Relaxed point defects in Lu3Ga5O12 (Ia-3d)

Each is one defect in a periodic cell, named by the atoms that it adds and removes. Nearby atoms may have rearranged, and its site needn't be the most stable one. Unless it was free, the lattice is the bulk crystal's, which may come from another functional.

One O vacancy (Ga20Lu12O47, charge +2), loosely relaxed in r2SCAN:
79
Lattice="6.0858 6.0858 -6.0858 6.0858 6.0858 6.0858 6.0858 -6.0858 -6.0858" pbc="T T T"
O 11.842 0.714 -10.356
Ga 10.623 0.005 -9.196
Ga 9.153 3.017 -9.12
O 13.374 2.315 -8.798
O 9.485 1.211 -8.391
Ga 12.189 3.018 -7.583
O 8.411 3.42 -7.31
O 7.959 -0.302 -6.737
O 6.791 -4.266 -6.414
O 12.863 4.303 -6.442
O 11.609 1.801 -6.267
Ga 9.17 -1.503 -6.054
Ga 6.096 -0.019 -6.089
Lu 9.12 1.54 -6.067
Ga 9.149 4.587 -6.08
Lu 15.187 4.567 -6.071
O 6.79 1.824 -5.755
O 7.904 5.773 -5.427
O 13.985 6.432 -5.383
O 10.451 -0.304 -5.338
O 8.444 -2.693 -4.851
O 9.839 3.384 -4.877
O 14.402 2.646 -4.828
Lu 6.083 -3.041 -4.565
Ga 6.084 3.057 -4.58
Lu 12.15 3.281 -4.567
O 6.395 -0.713 -4.26
O 11.839 5.455 -4.271
O 8.798 1.195 -3.754
O 15.512 4.876 -3.785
O 9.445 7.285 -3.739
O 4.847 2.37 -3.389
O 7.317 3.725 -3.39
O 13.389 8.452 -3.359
Lu 4.611 0.032 -3.077
Ga 7.579 0.002 -3.055
Ga 9.138 3.015 -3.062
Lu 7.619 6.052 -3.107
Lu 10.521 -0.084 -2.987
Ga 15.195 3.078 -3.04
Ga 10.649 6.099 -3.023
Lu 13.695 6.118 -3.031
Ga 9.103 9.098 -3.021
O 11.09 2.201 -2.843
O 4.876 -2.365 -2.683
O 13.37 3.805 -2.707
O 9.485 4.839 -2.364
O 8.762 -1.215 -2.328
O 2.71 1.242 -2.322
O 6.405 0.739 -1.853
O 5.742 5.345 -1.934
O 11.857 6.782 -1.82
Lu 6.085 3.033 -1.548
Ga 12.18 3.002 -1.546
Lu 12.138 9.068 -1.511
O 8.461 2.714 -1.233
O 3.741 3.393 -1.213
O 9.788 8.799 -1.18
O 4.251 -0.293 -0.716
O 10.316 0.316 -0.693
O 7.9 6.38 -0.694
O 11.478 4.231 -0.354
Ga 6.046 6.025 -0.218
Ga 12.137 0.023 0.02
Ga 6.085 0.054 -0.023
Ga 9.117 1.528 0.014
Lu 3.06 1.556 0.033
Lu 9.158 4.557 -0.035
Ga 9.096 7.594 0.027
O 5.396 1.869 0.315
O 6.773 4.307 0.346
O 11.489 10.354 0.288
O 10.34 6.404 0.685
O 9.824 2.727 1.222
Ga 6.081 3.066 1.531
O 8.821 4.879 2.346
O 4.844 3.718 2.74
Ga 7.806 5.902 3.387
O 6.318 5.437 4.176

One O vacancy (Ga20Lu12O47), loosely relaxed in r2SCAN:
79
Lattice="6.0858 6.0858 -6.0858 6.0858 6.0858 6.0858 6.0858 -6.0858 -6.0858" pbc="T T T"
O 11.852 0.677 -10.338
Ga 10.659 -0.007 -9.113
O 13.374 2.335 -8.789
O 9.478 1.219 -8.401
Ga 12.171 3.02 -7.578
O 8.43 3.348 -7.283
O 7.949 -0.314 -6.747
O 6.776 -4.247 -6.389
O 12.858 4.296 -6.434
O 11.562 1.825 -6.282
Ga 9.163 -1.518 -6.058
Ga 6.094 -0.003 -6.074
Lu 9.146 1.525 -6.057
Ga 9.113 4.578 -6.105
Lu 15.214 4.573 -6.078
O 6.791 1.829 -5.751
O 7.908 5.76 -5.386
O 13.998 6.42 -5.385
O 10.396 -0.326 -5.331
O 8.438 -2.716 -4.861
O 14.465 2.73 -4.883
O 9.826 3.396 -4.874
Ga 6.074 3.037 -4.565
Lu 12.157 3.209 -4.558
Lu 6.077 -3.044 -4.547
O 11.846 5.429 -4.266
O 6.384 -0.712 -4.248
O 8.799 1.206 -3.74
O 15.537 4.875 -3.738
O 9.442 7.291 -3.733
O 4.847 2.352 -3.376
O 7.286 3.736 -3.361
O 13.392 8.421 -3.363
Ga 9.13 3.027 -3.05
Ga 3.037 -3.021 -3.035
Lu 10.626 -0.057 -2.993
Lu 4.486 0.006 -3.04
Ga 7.579 0.002 -3.047
Ga 15.187 3.035 -3.042
Lu 7.607 6.069 -3.045
Ga 10.65 6.1 -3.028
Lu 13.711 6.115 -3.023
Ga 9.12 9.111 -3.034
O 11.025 2.277 -2.788
O 4.864 -2.362 -2.677
O 13.368 3.79 -2.708
O 2.638 1.214 -2.416
O 9.479 4.849 -2.358
O 8.794 -1.208 -2.347
O 6.396 0.725 -1.84
O 5.765 5.402 -1.793
O 11.861 6.78 -1.821
Lu 6.073 3.043 -1.528
Ga 12.175 3.018 -1.53
Lu 12.193 9.149 -1.518
O 8.468 2.71 -1.223
O 3.728 3.368 -1.211
O 9.818 8.814 -1.202
O 4.235 -0.3 -0.708
O 10.339 0.321 -0.695
O 7.943 6.392 -0.705
O 11.477 4.242 -0.335
Ga 6.08 0.038 -0.023
Lu 3.009 1.52 -0.026
Ga 9.135 1.522 0.012
Lu 9.157 4.556 0.011
Ga 9.124 7.614 0.009
Ga 6.153 6.064 0.076
O 5.37 1.841 0.324
O 6.809 4.208 0.308
O 11.477 10.34 0.316
O 10.344 6.419 0.692
O 9.842 2.709 1.225
Ga 6.091 3.03 1.528
O 8.8 4.873 2.334
O 4.869 3.716 2.726
Ga 7.443 6.181 2.737
O 6.414 5.408 4.214
Ga 6.101 6.08 6.056

One O vacancy (Ga20Lu12O47, charge +1, atomic moments summing to 0.6 μB), loosely relaxed in r2SCAN:
79
Lattice="6.0858 6.0858 -6.0858 6.0858 6.0858 6.0858 6.0858 -6.0858 -6.0858" pbc="T T T"
O 11.849 0.698 -10.358
Ga 10.634 0.005 -9.178
Ga 9.129 3.049 -9.113
O 13.373 2.321 -8.79
O 9.483 1.214 -8.399
Ga 12.181 3.018 -7.577
O 8.424 3.357 -7.283
O 7.954 -0.308 -6.733
O 6.788 -4.25 -6.398
O 12.86 4.297 -6.433
O 11.591 1.806 -6.269
Ga 9.166 -1.511 -6.051
Ga 6.09 -0.009 -6.073
Lu 9.125 1.537 -6.056
Ga 9.126 4.582 -6.105
Lu 15.201 4.565 -6.071
O 6.787 1.822 -5.744
O 7.91 5.765 -5.399
O 13.995 6.425 -5.384
O 10.434 -0.316 -5.338
O 8.442 -2.704 -4.851
O 14.429 2.685 -4.852
O 9.835 3.395 -4.876
Lu 6.079 -3.043 -4.552
Ga 6.077 3.047 -4.569
Lu 12.151 3.251 -4.556
O 11.846 5.444 -4.263
O 6.382 -0.712 -4.245
O 15.521 4.871 -3.767
O 8.806 1.196 -3.743
O 9.445 7.289 -3.735
O 4.849 2.359 -3.377
O 7.306 3.725 -3.375
O 13.388 8.438 -3.364
Ga 9.138 3.023 -3.054
Lu 7.616 6.056 -3.09
Lu 10.58 -0.075 -2.978
Lu 4.533 0.006 -3.04
Ga 7.579 0.002 -3.049
Ga 15.193 3.055 -3.035
Ga 10.651 6.102 -3.02
Lu 13.704 6.118 -3.022
Ga 9.112 9.104 -3.025
O 11.053 2.244 -2.807
O 4.867 -2.366 -2.672
O 13.369 3.8 -2.704
O 2.678 1.231 -2.362
O 9.48 4.848 -2.356
O 8.781 -1.211 -2.335
O 5.747 5.365 -1.893
O 6.401 0.729 -1.843
O 11.862 6.783 -1.816
Lu 6.081 3.027 -1.54
Ga 12.178 3.016 -1.531
Lu 12.175 9.11 -1.509
O 8.462 2.715 -1.222
O 3.738 3.383 -1.208
O 9.801 8.804 -1.189
O 4.247 -0.295 -0.705
O 10.331 0.317 -0.694
O 7.908 6.386 -0.692
O 11.474 4.239 -0.338
Ga 6.07 6.03 -0.142
Ga 6.084 0.047 -0.018
Ga 12.175 0.009 -0.014
Lu 3.033 1.535 0.001
Ga 9.129 1.526 0.015
Lu 9.155 4.559 -0.002
Ga 9.105 7.603 0.018
O 5.386 1.857 0.322
O 6.778 4.269 0.326
O 11.485 10.347 0.305
O 10.335 6.412 0.692
O 9.831 2.719 1.229
Ga 6.081 3.054 1.532
O 8.805 4.88 2.348
O 4.858 3.721 2.742
Ga 7.564 6.124 2.955
O 6.394 5.412 4.21
